Relaxed structures: Fm-3m MgS(100) on C2/c SrSiO3(11-1)

6 cells of MgS(100) on 1 of SrSiO3(11-1), with [011] along [1-10]; the film is strained by −0.4% and −3.1% in the plane and +1.3% along its normal. The learned potential PET-MAD placed the film on the substrate, for up to three pairs of terminations. DFT then relaxed up to 6 Å on each side of the interface, with the rest of the substrate held and the rest of the film rigid, and the same atoms of each slab alone.

The interface (42 Mg, 72 O, 42 S, 24 Si and 24 Sr atoms), relaxed in r2SCAN+rVV10:
204
Lattice="7.1017 0 0 -0.0818 10.9422 0 0 0 56" pbc="T T F"
O 2.866 5.192 7.308
Si 3.394 6.341 8.237
O 3.139 7.919 8.209
O 5.063 6.262 8.476
Sr 1.751 3.675 8.783
Sr 5.389 8.805 8.836
O 0.516 9.973 9.074
O 6.81 4.489 9.444
Si 6.014 5.825 9.74
O 2.726 5.9 9.759
O 0.778 1.711 9.973
Si 0.359 0.181 10.127
O 6.703 7.186 10.241
O 5.786 0.215 10.361
Sr 1.844 8.245 10.426
Sr 5.508 2.799 10.758
O 5.002 5.372 10.996
O 4.089 9.213 11.017
O 3.049 3.68 11.076
Si 3.348 5.262 11.143
Si 4.751 10.546 11.595
O 0.933 10.626 11.589
O 4.061 0.874 12.156
O 2.963 6.241 12.326
Sr 1.945 1.974 12.509
Sr 5.394 7.397 12.636
O 5.778 10.067 12.814
O 6.55 2.956 12.861
Si 0.339 10.011 13.027
O 0.718 8.472 13.098
O 6.49 5.61 13.887
Si 6.874 4.065 13.958
O 0.755 0.148 14.162
O 1.429 4.017 14.178
Sr 1.819 6.657 14.384
Sr 5.349 1.146 14.482
O 4.256 7.715 14.773
O 3.203 2.249 14.894
Si 2.445 3.549 15.42
O 6.235 3.499 15.393
O 4.216 10.338 15.826
Si 3.869 8.786 15.885
O 3.139 4.88 15.96
O 2.214 8.689 16.078
Sr 1.861 0.386 16.356
Sr 5.371 5.857 16.356
O 1.425 3.025 16.634
Si 6.872 2.928 16.827
O 0.5 6.833 16.752
O 6.525 1.375 16.885
Si 1.194 8.165 17.292
O 4.506 8.214 17.319
O 0.436 9.464 17.817
O 6.485 3.998 17.939
Sr 5.392 10.568 18.23
Sr 1.82 5.056 18.328
O 2.966 0.623 18.549
O 2.211 7.697 18.534
O 4.251 6.104 18.825
Si 3.867 7.649 18.754
O 2.921 3.267 19.584
Si 3.306 1.722 19.655
O 4.962 1.674 19.876
O 4.207 8.748 19.86
Sr 5.352 4.315 20.081
Sr 1.699 9.745 20.18
O 0.688 5.372 20.47
O 6.655 10.849 20.592
O 2.666 1.157 21.091
Si 5.978 1.206 21.117
O 0.648 7.995 21.524
Si 0.301 6.443 21.583
O 6.672 2.537 21.658
O 5.747 6.346 21.776
Sr 1.802 3.514 22.053
Sr 5.312 8.985 22.053
O 4.958 0.682 22.331
O 4.033 4.491 22.449
Si 3.303 0.585 22.524
O 2.874 9.975 22.583
Si 4.727 5.822 22.99
O 0.937 5.872 23.016
O 3.969 7.122 23.515
O 2.916 1.656 23.637
Sr 1.823 8.225 23.927
Sr 5.353 2.713 24.025
O 5.744 5.354 24.231
O 6.417 9.223 24.247
O 0.682 3.761 24.523
Si 0.298 5.306 24.452
O 6.441 0.907 25.28
Si 6.749 10.311 25.366
O 0.629 6.416 25.553
O 1.308 10.26 25.608
Sr 1.77 1.967 25.764
Sr 5.215 7.388 25.92
O 4.231 3.126 26.11
O 3.092 8.502 26.302
O 6.121 9.713 26.787
Si 2.318 9.784 26.849
Si 3.802 4.1 27.289
O 3.062 0.173 27.438
O 2.139 4.022 27.364
O 4.126 5.673 27.384
Sr 1.639 6.596 27.691
Sr 5.315 1.154 27.829
O 0.401 2.169 27.996
O 1.331 9.198 28.063
Si 6.758 9.237 28.26
O 6.355 7.699 28.383
Si 1.052 3.524 28.54
O 4.347 3.365 28.671
O 0.249 4.85 28.869
O 6.471 10.409 29.277
Sr 1.707 0.479 29.69
Sr 5.43 5.876 29.684
O 1.978 3.025 29.797
Si 3.59 3.113 30.152
O 3.96 1.601 30.549
O 3.947 4.449 30.932
Mg 4.112 1.185 32.509
S 2.144 10.27 32.551
S 5.787 6.646 32.675
S 2.196 6.659 32.782
S 5.883 2.964 32.93
Mg 3.971 4.738 32.863
S 5.735 10.257 32.851
S 2.204 2.9 33.015
Mg 0.418 8.46 32.997
Mg 3.964 8.465 33.023
Mg 0.509 4.763 33.062
Mg 0.452 1.141 33.186
S 4.031 1.124 35.539
Mg 2.28 2.949 35.527
Mg 5.769 2.958 35.484
S 4.015 4.824 35.502
Mg 2.214 6.61 35.471
Mg 5.771 6.613 35.522
S 3.966 8.439 35.521
S 0.432 8.456 35.52
Mg 5.71 10.285 35.485
S 0.489 1.112 35.627
S 0.451 4.815 35.569
Mg 2.211 10.29 35.579
Mg 0.483 1.146 38.164
Mg 4.034 1.146 38.164
S 2.244 2.969 38.164
S 5.795 2.969 38.164
Mg 0.455 4.793 38.164
Mg 4.006 4.793 38.164
S 2.217 6.617 38.164
S 5.768 6.617 38.164
Mg 0.428 8.441 38.164
Mg 3.979 8.441 38.164
S 2.19 10.264 38.164
S 5.741 10.264 38.164
S 0.483 1.146 40.787
S 4.034 1.146 40.787
Mg 2.244 2.969 40.787
Mg 5.795 2.969 40.787
S 0.455 4.793 40.787
S 4.006 4.793 40.787
Mg 2.217 6.617 40.787
Mg 5.768 6.617 40.787
S 0.428 8.441 40.787
S 3.979 8.441 40.787
Mg 2.19 10.264 40.787
Mg 5.741 10.264 40.787
Mg 0.483 1.146 43.41
Mg 4.034 1.146 43.41
S 2.244 2.969 43.41
S 5.795 2.969 43.41
Mg 0.455 4.793 43.41
Mg 4.006 4.793 43.41
S 2.217 6.617 43.41
S 5.768 6.617 43.41
Mg 0.428 8.441 43.41
Mg 3.979 8.441 43.41
S 2.19 10.264 43.41
S 5.741 10.264 43.41
S 0.482 1.143 46
S 4.033 1.143 46
S 0.455 4.79 46
S 4.005 4.79 46
S 0.427 8.438 46
S 3.978 8.438 46
Mg 2.243 2.968 46.086
Mg 5.794 2.968 46.086
Mg 2.216 6.615 46.086
Mg 5.767 6.615 46.086
Mg 2.189 10.263 46.086
Mg 5.739 10.263 46.086
Mg 0.479 1.144 48.527
Mg 4.03 1.144 48.527
Mg 0.452 4.791 48.527
Mg 4.003 4.791 48.527
Mg 0.425 8.438 48.527
Mg 3.975 8.438 48.527
S 2.243 2.965 48.72
S 5.794 2.965 48.72
S 2.216 6.612 48.72
S 5.767 6.612 48.72
S 2.188 10.26 48.72
S 5.739 10.26 48.72

The strained slab of Fm-3m MgS(100) alone (42 Mg and 42 S atoms), relaxed in r2SCAN+rVV10:
84
Lattice="7.1017 0 0 -0.0818 10.9422 0 0 0 30.24" pbc="T T F"
S 2.246 2.987 7.175
S 5.797 2.987 7.175
S 2.219 6.635 7.175
S 5.77 6.635 7.175
S 2.192 10.282 7.175
S 5.742 10.282 7.175
Mg 0.484 1.164 7.371
Mg 4.035 1.164 7.371
Mg 0.457 4.811 7.371
Mg 4.008 4.811 7.371
Mg 0.43 8.459 7.371
Mg 3.98 8.459 7.371
Mg 2.247 2.988 9.827
Mg 5.797 2.988 9.827
Mg 2.219 6.635 9.827
Mg 5.77 6.635 9.827
Mg 2.192 10.283 9.827
Mg 5.743 10.283 9.827
S 0.485 1.164 9.894
S 4.035 1.164 9.894
S 0.458 4.811 9.894
S 4.008 4.811 9.894
S 0.43 8.459 9.894
S 3.981 8.459 9.894
Mg 0.486 1.165 12.498
Mg 4.037 1.165 12.498
S 2.248 2.989 12.498
S 5.798 2.989 12.498
Mg 0.458 4.813 12.498
Mg 4.009 4.813 12.498
S 2.22 6.636 12.498
S 5.771 6.636 12.498
Mg 0.431 8.46 12.498
Mg 3.982 8.46 12.498
S 2.193 10.284 12.498
S 5.744 10.284 12.498
S 0.486 1.165 15.121
S 4.037 1.165 15.121
Mg 2.248 2.989 15.121
Mg 5.798 2.989 15.121
S 0.458 4.813 15.121
S 4.009 4.813 15.121
Mg 2.22 6.636 15.121
Mg 5.771 6.636 15.121
S 0.431 8.46 15.121
S 3.982 8.46 15.121
Mg 2.193 10.284 15.121
Mg 5.744 10.284 15.121
Mg 0.486 1.165 17.744
Mg 4.037 1.165 17.744
S 2.248 2.989 17.744
S 5.798 2.989 17.744
Mg 0.458 4.813 17.744
Mg 4.009 4.813 17.744
S 2.22 6.636 17.744
S 5.771 6.636 17.744
Mg 0.431 8.46 17.744
Mg 3.982 8.46 17.744
S 2.193 10.284 17.744
S 5.744 10.284 17.744
S 0.485 1.162 20.333
S 4.036 1.162 20.333
S 0.458 4.81 20.333
S 4.009 4.81 20.333
S 0.43 8.457 20.333
S 3.981 8.457 20.333
Mg 2.246 2.987 20.42
Mg 5.797 2.987 20.42
Mg 2.219 6.635 20.42
Mg 5.77 6.635 20.42
Mg 2.192 10.282 20.42
Mg 5.742 10.282 20.42
Mg 0.482 1.163 22.861
Mg 4.033 1.163 22.861
Mg 0.455 4.811 22.861
Mg 4.006 4.811 22.861
Mg 0.428 8.458 22.861
Mg 3.979 8.458 22.861
S 2.246 2.985 23.054
S 5.797 2.985 23.054
S 2.219 6.632 23.054
S 5.77 6.632 23.054
S 2.192 10.279 23.054
S 5.742 10.279 23.054
